Relaxed point defects in TiGeO4 (Cmmm)

Each is one defect in a periodic cell, named by the atoms that it adds and removes. Nearby atoms may have rearranged, and its site needn't be the most stable one. Unless it was free, the lattice is the bulk crystal's, which may come from another functional.

Cu in place of one Ti atom (CuGe32O128Ti31, charge -1, atomic moments summing to 1.9 μB), loosely relaxed in r2SCAN:
192
Lattice="0 12.839 0 0 6.4195 -11.5764 -12.7674 6.4195 0" pbc="T T T"
O -1.307 6.42 -10.099
Ge -6.384 9.629 -10.13
O -4.474 9.632 -10.129
O -1.919 9.63 -10.128
Ge 0.001 9.607 -10.134
O -11.46 12.839 -10.098
Ge -9.584 12.84 -10.133
O -7.663 12.839 -10.13
O -5.104 12.839 -10.129
Ge -3.188 12.839 -10.13
O -1.278 12.839 -10.132
Ge -6.384 16.049 -10.129
O -4.474 16.047 -10.129
O -1.92 16.048 -10.128
O -10.848 16.05 -10.127
O -8.293 16.051 -10.129
Ge -0.001 16.071 -10.134
O -11.489 19.259 -10.132
Ge -9.58 19.259 -10.13
O -7.663 19.259 -10.129
O -5.105 19.258 -10.13
Ge -3.185 19.259 -10.133
O -10.848 22.468 -10.127
O -8.293 22.466 -10.129
Ti 0 6.419 -8.767
O -3.201 7.648 -8.681
O -6.382 8.403 -8.682
O 0 8.407 -8.676
Ti -9.576 9.631 -8.684
Ti -3.191 9.627 -8.684
O -6.385 10.855 -8.682
O 0 10.851 -8.689
O -9.567 11.611 -8.68
O -3.192 11.614 -8.682
Ti -6.386 12.839 -8.681
Ti 0 12.839 -8.672
O -9.567 14.068 -8.68
O -3.193 14.064 -8.682
O -6.385 14.823 -8.682
O 0 14.826 -8.689
Ti -9.576 16.047 -8.683
Ti -3.191 16.051 -8.683
O -6.383 17.275 -8.682
O -0.001 17.272 -8.677
O -9.575 18.034 -8.682
O -3.2 18.03 -8.68
Ti -6.382 19.259 -8.681
O -9.575 20.484 -8.682
Ge -3.18 6.42 -7.236
O -1.279 6.42 -7.24
O -10.852 9.628 -7.235
O -8.294 9.627 -7.234
Ge -6.384 9.629 -7.235
O -4.473 9.631 -7.234
O -1.916 9.631 -7.235
Ge 0 9.63 -7.238
O -11.489 12.839 -7.24
Ge -9.588 12.839 -7.236
O -7.665 12.839 -7.234
O -5.103 12.839 -7.235
Ge -3.184 12.839 -7.236
O -1.275 12.839 -7.234
Ge -6.384 16.049 -7.235
O -4.473 16.047 -7.234
O -1.916 16.047 -7.235
Ge 0 16.048 -7.239
O -10.852 16.051 -7.235
O -8.294 16.051 -7.234
O -11.493 19.258 -7.234
Ge -9.583 19.259 -7.235
O -7.665 19.259 -7.235
O -5.103 19.259 -7.234
O -0.001 4.431 -5.788
O -3.193 5.194 -5.788
Ti -6.384 6.419 -5.788
Ti 0 6.419 -5.831
O -3.194 7.645 -5.788
O -6.384 8.403 -5.788
O 0 8.408 -5.787
Ti -9.576 9.629 -5.788
Ti -3.191 9.629 -5.788
O -6.384 10.855 -5.788
O -0.001 10.851 -5.789
O -9.574 11.613 -5.788
O -3.193 11.613 -5.788
Ti -6.384 12.839 -5.788
O -9.575 14.065 -5.788
O -3.194 14.065 -5.788
O -6.383 14.823 -5.788
O 0 14.828 -5.789
Ti -9.576 16.049 -5.788
Ti -3.191 16.049 -5.788
O -6.384 17.275 -5.788
O -9.574 18.033 -5.788
O -9.575 20.484 -5.788
Ti 0 12.839 -5.745
Ge 0 3.211 -4.338
O -7.665 6.419 -4.342
O -5.103 6.419 -4.341
Ge -3.184 6.419 -4.341
O -1.275 6.42 -4.343
O -10.852 9.631 -4.341
O -8.294 9.631 -4.343
Ge -6.384 9.629 -4.342
O -4.474 9.628 -4.343
O -1.916 9.627 -4.342
Ge 0 9.628 -4.338
O -11.493 12.839 -4.343
Ge -9.584 12.839 -4.341
O -7.665 12.839 -4.341
O -5.103 12.839 -4.342
Ge -3.18 12.839 -4.34
O -1.279 12.839 -4.337
O -10.852 16.048 -4.342
O -8.294 16.047 -4.342
Ge -6.384 16.049 -4.341
O -1.916 16.05 -4.342
O -4.473 16.051 -4.342
O -11.489 19.258 -4.337
Ge -9.588 19.258 -4.34
O 0.001 1.987 -2.899
Ti -3.191 3.208 -2.893
O 0 4.432 -2.888
O -3.192 5.194 -2.894
Ti -6.385 6.419 -2.895
Ti 0 6.419 -2.904
O -9.568 7.648 -2.897
O -3.193 7.644 -2.895
O -6.385 8.403 -2.894
O 0 8.407 -2.888
Ti -9.576 9.628 -2.893
Ti -3.192 9.631 -2.893
O -6.383 10.855 -2.895
O 0 10.852 -2.9
O -9.575 11.614 -2.894
O -3.2 11.611 -2.897
Ti -6.382 12.839 -2.895
O -9.575 14.064 -2.894
O -3.2 14.067 -2.896
O -6.382 14.823 -2.894
Ti -9.576 16.051 -2.893
O -6.385 17.274 -2.895
O -9.567 18.03 -2.896
Ti 0 12.839 -2.81
O -1.307 12.839 -1.478
O -11.46 19.258 -1.478
O -4.474 3.212 -1.447
O -1.919 3.211 -1.449
Ge 0.001 3.187 -1.442
Ge -9.583 6.42 -1.444
O -7.662 6.42 -1.447
O -5.104 6.419 -1.448
Ge -3.188 6.419 -1.447
O -1.278 6.42 -1.444
O -10.848 9.631 -1.449
O -8.293 9.632 -1.447
Ge -6.384 9.629 -1.447
O -4.474 9.627 -1.447
O -1.92 9.628 -1.449
Ge -0.001 9.652 -1.443
O -11.489 12.839 -1.444
Ge -9.579 12.839 -1.447
O -7.663 12.839 -1.448
O -5.105 12.839 -1.447
Ge -3.184 12.838 -1.444
O -10.848 16.048 -1.449
O -8.293 16.046 -1.447
Ge -6.384 16.049 -1.447
Cu 0 0 0
O 0 1.981 0
Ti -3.19 3.206 0
O -6.385 4.436 0
O 0 4.425 0
O -9.566 5.191 0.001
O -3.193 5.194 0
Ti -6.384 6.419 0
Ti 0 6.419 0
O -9.566 7.648 0
O -3.194 7.645 0
O -6.385 8.403 0
O 0 8.414 0
Ti -9.577 9.626 0
Ti -3.19 9.633 0
O -6.383 10.855 0
O -0.001 10.858 0
O -9.574 11.613 0
O -3.201 11.611 0
Ti -6.384 12.839 0
O -9.575 14.065 0
O -3.201 14.067 -0.001
O -6.382 14.823 0
Ti -9.578 16.053 0

Cu in place of one Ti atom (CuGe32O128Ti31, charge -2, atomic moments summing to 1 μB), relaxed in r2SCAN:
192
Lattice="0 12.839 0 0 6.4195 -11.5764 -12.7674 6.4195 0" pbc="T T T"
Ti -3.189 9.622 -11.574
O -3.195 11.614 -11.573
Ti -6.383 12.839 -11.572
O -3.196 14.064 -11.574
Ti -3.189 16.056 -11.574
O -3.207 18.029 -11.569
O -3.208 20.488 -11.569
Ge -6.385 9.629 -10.129
O -4.481 9.635 -10.128
O -1.931 9.64 -10.121
Ge -0.001 9.619 -10.144
O -11.464 12.839 -10.107
Ge -9.604 12.838 -10.139
O -7.666 12.839 -10.131
O -5.106 12.839 -10.127
Ge -3.185 12.839 -10.126
O -1.281 12.839 -10.121
Ge -6.385 16.048 -10.129
O -4.481 16.043 -10.128
O -1.93 16.038 -10.121
O -10.838 16.063 -10.127
O -8.288 16.052 -10.13
Ge -0.001 16.059 -10.145
O -11.487 19.258 -10.122
Ge -9.584 19.258 -10.132
O -7.664 19.259 -10.129
O -5.113 19.258 -10.129
Ge -3.203 19.258 -10.118
O -10.838 22.454 -10.127
O -8.288 22.464 -10.13
O -1.366 6.42 -10.016
Ti -0.023 6.419 -8.804
O -3.241 7.654 -8.662
O -6.382 8.403 -8.68
Ti -9.575 9.634 -8.686
Ti -3.196 9.623 -8.681
O -6.387 10.856 -8.682
O -0.001 10.852 -8.688
O -9.563 11.61 -8.682
O -3.199 11.613 -8.678
Ti -6.392 12.839 -8.681
Ti 0 12.839 -8.659
O -9.564 14.067 -8.682
O -3.2 14.064 -8.679
O -12.764 14.836 -8.68
O -6.386 14.822 -8.681
O 0 14.826 -8.687
Ti -9.575 16.044 -8.686
Ti -3.196 16.055 -8.681
O -6.383 17.274 -8.681
O -9.569 18.033 -8.683
O -3.241 18.023 -8.662
Ti -6.388 19.258 -8.679
O -9.57 20.484 -8.683
O -12.765 23.681 -8.68
Ge -3.183 6.419 -7.228
O -1.292 6.419 -7.222
O -10.848 9.626 -7.235
O -8.29 9.628 -7.234
Ge -6.384 9.63 -7.234
O -4.479 9.64 -7.227
O -1.92 9.629 -7.233
Ge 0 9.627 -7.239
O -11.486 12.839 -7.231
Ge -9.596 12.839 -7.239
O -7.666 12.839 -7.233
O -5.107 12.839 -7.236
Ge -3.184 12.839 -7.233
O -1.281 12.839 -7.232
O -8.29 16.049 -7.234
Ge -6.384 16.047 -7.234
O -4.479 16.037 -7.227
O -1.92 16.048 -7.234
O -10.848 16.052 -7.235
Ge 0 16.05 -7.239
O -11.488 19.258 -7.234
Ge -9.588 19.258 -7.238
O -7.665 19.259 -7.236
O -5.111 19.258 -7.23
Ti -12.765 12.839 -5.851
O 0 4.43 -5.786
O -3.202 5.191 -5.782
Ti -6.384 6.419 -5.788
O -3.203 7.647 -5.782
O -6.383 8.404 -5.788
O 0.001 8.409 -5.786
Ti -9.574 9.63 -5.79
Ti -3.193 9.63 -5.787
O -0.001 10.849 -5.791
O -6.384 10.857 -5.788
O -9.571 11.613 -5.79
O -3.196 11.613 -5.786
Ti -6.384 12.839 -5.788
O -9.571 14.065 -5.79
O -3.197 14.065 -5.787
O -6.383 14.82 -5.788
O 0 14.828 -5.79
Ti -9.575 16.048 -5.789
Ti -3.193 16.047 -5.787
O -6.384 17.273 -5.788
O -9.565 18.031 -5.794
O -9.566 20.486 -5.794
Ti -0.003 12.839 -5.725
O -11.475 19.258 -4.354
Ge 0 3.208 -4.337
O -7.656 6.419 -4.346
O -5.103 6.419 -4.34
Ge -3.18 6.419 -4.338
O -1.28 6.419 -4.343
O -10.847 9.629 -4.343
O -8.288 9.64 -4.349
Ge -6.384 9.63 -4.342
O -4.477 9.628 -4.342
O -1.92 9.626 -4.341
Ge 0 9.63 -4.337
O -11.487 12.839 -4.344
Ge -9.584 12.839 -4.343
O -7.661 12.839 -4.341
O -5.102 12.839 -4.343
Ge -3.172 12.838 -4.337
O -1.281 12.839 -4.345
O -10.847 16.049 -4.343
O -8.288 16.037 -4.35
Ge -6.384 16.047 -4.342
O -4.477 16.05 -4.342
O -1.92 16.051 -4.341
Ge -9.584 19.258 -4.348
O -0.002 1.997 -2.896
O 0 4.432 -2.889
O -3.198 5.194 -2.893
Ti -6.38 6.419 -2.897
Ti 0 6.419 -2.917
O -3.198 7.645 -2.893
O -9.527 7.654 -2.914
O -6.385 8.403 -2.896
O 0.001 8.406 -2.888
Ti -9.571 9.623 -2.895
Ti -3.192 9.634 -2.891
O -0.003 10.842 -2.896
O -6.381 10.856 -2.895
O -9.568 11.613 -2.898
O -3.204 11.61 -2.894
Ti -6.376 12.839 -2.895
O -9.569 14.064 -2.898
O -3.204 14.067 -2.895
O -6.38 14.822 -2.895
Ti -3.192 16.044 -2.891
Ti -9.571 16.055 -2.895
O -6.385 17.274 -2.896
O -9.526 18.023 -2.914
Ti -12.745 19.258 -2.772
O -11.401 19.258 -1.56
Ge -9.565 6.419 -1.458
O -1.281 6.419 -1.454
O -10.837 9.64 -1.455
O -11.487 12.839 -1.455
Ge -9.583 12.839 -1.45
O -1.303 12.839 -1.469
O -10.837 16.038 -1.455
O -4.479 3.213 -1.446
O -1.93 3.224 -1.449
Ge 0.001 3.199 -1.431
O -7.654 6.42 -1.447
O -5.103 6.419 -1.447
Ge -3.184 6.419 -1.444
O -8.286 9.634 -1.448
Ge -6.383 9.629 -1.447
O -4.479 9.626 -1.446
O -1.93 9.614 -1.449
Ge 0.001 9.639 -1.432
O -7.662 12.839 -1.449
O -5.102 12.839 -1.446
Ge -3.164 12.839 -1.437
O -8.286 16.042 -1.448
Ge -6.383 16.049 -1.447
Cu 0 0 0
O 0 2.036 0.001
O -6.385 4.436 0
O -0.001 4.464 0
O -9.56 5.189 -0.007
Ti 0 6.419 0
O -9.561 7.649 -0.007
O -6.385 8.402 0
O 0 8.374 0
Ti -9.579 9.622 -0.002
O 0 10.802 0
O -6.383 10.856 0
O -9.571 11.613 -0.002
Ti -6.384 12.839 -0.005
O -9.572 14.064 -0.003
O -6.382 14.822 0.001
Ti -9.579 16.056 -0.002

Cu in place of one Ti atom (CuGe32O128Ti31, charge -3), relaxed in r2SCAN:
192
Lattice="0 12.839 0 0 6.4195 -11.5764 -12.7674 6.4195 0" pbc="T T T"
Ti -6.377 12.839 -11.575
Ge -6.384 9.629 -10.129
O -4.484 9.637 -10.128
O -1.929 9.635 -10.125
Ge 0 9.611 -10.145
Ge -9.575 12.839 -10.126
O -7.656 12.84 -10.131
O -5.101 12.839 -10.128
Ge -3.182 12.839 -10.13
O -1.279 12.839 -10.122
Ge -6.384 16.049 -10.129
O -4.484 16.042 -10.129
O -1.929 16.044 -10.126
O -10.838 16.055 -10.126
O -8.284 16.056 -10.129
Ge 0 16.067 -10.146
O -11.488 19.258 -10.122
Ge -9.586 19.259 -10.131
O -7.667 19.259 -10.128
O -5.114 19.258 -10.13
Ge -3.2 19.259 -10.123
O -10.839 22.462 -10.126
O -8.283 22.461 -10.129
O -1.378 6.42 -10.013
O -11.401 12.838 -10.028
Ti -0.004 6.419 -8.827
O -3.248 7.656 -8.662
O -6.38 8.402 -8.68
O 0.001 8.417 -8.677
Ti -9.574 9.639 -8.685
Ti -3.194 9.62 -8.685
O -6.386 10.857 -8.681
O 0 10.851 -8.689
O -9.525 11.604 -8.665
O -3.196 11.613 -8.681
Ti -6.384 12.839 -8.678
Ti 0 12.84 -8.655
O -9.526 14.075 -8.666
O -3.197 14.065 -8.682
O -6.386 14.822 -8.681
O 0 14.828 -8.689
Ti -9.573 16.04 -8.685
Ti -3.194 16.058 -8.683
O -6.381 17.276 -8.681
O -0.001 17.261 -8.678
O -9.57 18.033 -8.682
O -3.247 18.022 -8.661
Ti -6.386 19.259 -8.678
O -9.571 20.484 -8.683
Ge -3.178 6.42 -7.231
O -1.292 6.42 -7.225
O -10.848 9.629 -7.235
O -8.286 9.619 -7.23
Ge -6.383 9.63 -7.234
O -4.481 9.641 -7.228
O -1.919 9.629 -7.234
Ge 0 9.628 -7.239
O -11.477 12.839 -7.227
Ge -9.59 12.839 -7.233
O -7.659 12.84 -7.23
O -5.102 12.839 -7.236
Ge -3.179 12.839 -7.237
O -1.279 12.839 -7.232
Ge -6.384 16.049 -7.234
O -4.481 16.038 -7.228
O -1.919 16.048 -7.234
O -10.848 16.05 -7.235
O -8.287 16.058 -7.23
Ge 0 16.051 -7.239
O -11.488 19.258 -7.232
Ge -9.589 19.259 -7.238
O -7.666 19.259 -7.236
O -5.11 19.258 -7.229
Ti 0.001 6.419 -5.866
O 0 4.431 -5.786
O -3.201 5.192 -5.784
Ti -6.384 6.42 -5.788
O -3.202 7.647 -5.784
O -6.383 8.402 -5.788
O 0.001 8.409 -5.786
Ti -9.573 9.63 -5.789
Ti -3.194 9.63 -5.789
O -0.001 10.85 -5.791
O -6.384 10.857 -5.788
O -9.566 11.612 -5.785
O -3.2 11.612 -5.791
Ti -6.384 12.839 -5.788
O -9.567 14.066 -5.785
O -3.201 14.066 -5.792
O -6.383 14.821 -5.788
O 0.001 14.828 -5.791
Ti -9.573 16.049 -5.788
Ti -3.194 16.049 -5.788
O -6.384 17.276 -5.789
O -9.565 18.032 -5.793
O -9.566 20.486 -5.793
Ti -0.001 12.839 -5.711
O -11.475 19.258 -4.351
Ge 0 3.208 -4.338
O -7.657 6.42 -4.347
O -5.101 6.419 -4.341
Ge -3.178 6.419 -4.339
O -1.279 6.42 -4.345
O -10.848 9.63 -4.343
O -8.286 9.641 -4.348
Ge -6.383 9.63 -4.343
O -4.48 9.62 -4.347
O -1.919 9.628 -4.342
Ge 0 9.631 -4.338
O -11.488 12.839 -4.345
Ge -9.588 12.839 -4.34
O -7.666 12.839 -4.34
O -5.108 12.839 -4.347
Ge -3.177 12.839 -4.344
O -1.291 12.839 -4.35
O -10.848 16.049 -4.343
O -8.286 16.037 -4.349
Ge -6.384 16.049 -4.343
O -1.919 16.049 -4.342
O -4.481 16.059 -4.347
Ge -9.588 19.258 -4.346
O 0.001 1.997 -2.899
O 0 4.431 -2.888
O -3.196 5.194 -2.894
Ti -6.381 6.419 -2.899
Ti 0 6.419 -2.922
O -3.197 7.645 -2.895
O -9.52 7.656 -2.915
O -6.386 8.402 -2.896
O 0.001 8.407 -2.888
Ti -9.573 9.62 -2.893
Ti -3.194 9.638 -2.892
O 0 10.842 -2.899
O -6.381 10.856 -2.896
O -9.57 11.614 -2.895
O -3.24 11.604 -2.911
Ti -6.383 12.839 -2.899
O -9.571 14.065 -2.895
O -3.242 14.074 -2.911
O -6.38 14.822 -2.896
Ti -3.193 16.04 -2.892
Ti -9.573 16.058 -2.892
O -6.386 17.276 -2.897
O -9.519 18.022 -2.915
Ti -12.762 19.259 -2.75
O -11.389 19.258 -1.564
O -1.929 3.216 -1.451
Ge -9.567 6.419 -1.454
O -1.279 6.42 -1.455
O -10.838 9.635 -1.451
O -1.929 9.623 -1.451
O -11.488 12.839 -1.455
Ge -3.192 12.839 -1.451
O -1.366 12.84 -1.549
O -10.838 16.044 -1.452
O -4.484 3.217 -1.448
Ge 0.001 3.191 -1.431
O -7.653 6.42 -1.446
O -5.1 6.419 -1.449
Ge -3.181 6.419 -1.446
O -8.283 9.636 -1.448
Ge -6.383 9.629 -1.448
O -4.483 9.622 -1.448
Ge 0 9.648 -1.432
Ge -9.585 12.84 -1.447
O -7.666 12.839 -1.449
O -5.111 12.839 -1.446
O -8.283 16.041 -1.449
Ge -6.383 16.049 -1.448
Cu 0 0 0
O 0 2.013 0
Ti -3.189 3.197 0
O -6.385 4.437 0
O 0 4.459 0
O -9.548 5.19 -0.001
O -3.193 5.194 0
Ti 0 6.42 0
O -9.548 7.649 -0.001
O -3.194 7.645 0
O -6.384 8.402 0
O 0 8.381 0
Ti -9.578 9.617 -0.002
Ti -3.189 9.642 0.001
O 0.001 10.826 -0.001
O -6.383 10.857 -0.001
O -9.573 11.613 -0.001
O -3.218 11.609 0.001
Ti -6.39 12.839 -0.002
O -9.574 14.065 -0.001
O -3.219 14.069 0.001
O -6.382 14.821 0
Ti -9.578 16.062 0
